Relaxed surfaces of SrTiO3 (Pm-3m)

Miller indices refer to the conventional cell with roughly a = 3.9 Å. A slab's termination, or an adsorbate's site, needn't be the most stable one. Unless it was free, the lattice is the bulk crystal's, which may come from another functional.

A (100) slab (12 O, 4 Sr and 4 Ti atoms), relaxed in r2SCAN+rVV10 with the first 10 atoms held:
20
Lattice="3.897 0 0 0 3.897 0 0 0 29.0396" pbc="T T F"
Sr 0 0 11.597
O 1.949 1.949 11.597
O 1.949 0 13.546
O 0 1.949 13.546
Ti 1.949 1.949 13.546
Sr 0 0 15.494
O 1.949 1.949 15.494
O 1.949 0 17.443
O 0 1.949 17.443
Ti 1.949 1.949 17.443
O 1.949 1.949 7.68
Sr 0 0 7.882
O 1.949 0 9.629
O 0 1.949 9.629
Ti 1.949 1.949 9.591
O 1.949 1.949 19.41
Sr 0 0 19.52
Ti 1.949 1.949 21.247
O 1.949 0 21.327
O 0 1.949 21.327

A (100) slab (18 O, 6 Sr and 6 Ti atoms), relaxed in r2SCAN+rVV10 with the first 10 atoms held:
30
Lattice="3.897 0 0 0 3.897 0 0 0 36.8337" pbc="T T F"
Sr 0 0 15.494
O 1.949 1.949 15.494
O 1.949 0 17.443
O 0 1.949 17.443
Ti 1.949 1.949 17.443
Sr 0 0 19.391
O 1.949 1.949 19.391
O 1.949 0 21.34
O 0 1.949 21.34
Ti 1.949 1.949 21.34
O 1.949 1.949 7.683
Sr 0 0 7.894
O 1.949 0 9.635
O 0 1.949 9.635
Ti 1.949 1.949 9.59
Sr 0 0 11.645
O 1.949 1.949 11.596
O 1.949 0 13.544
O 0 1.949 13.544
Ti 1.949 1.949 13.536
Sr 0 0 23.312
O 1.949 1.949 23.292
O 1.949 0 25.235
O 0 1.949 25.235
Ti 1.949 1.949 25.218
O 1.949 1.949 27.194
Sr 0 0 27.314
Ti 1.949 1.949 29.031
O 1.949 0 29.113
O 0 1.949 29.113
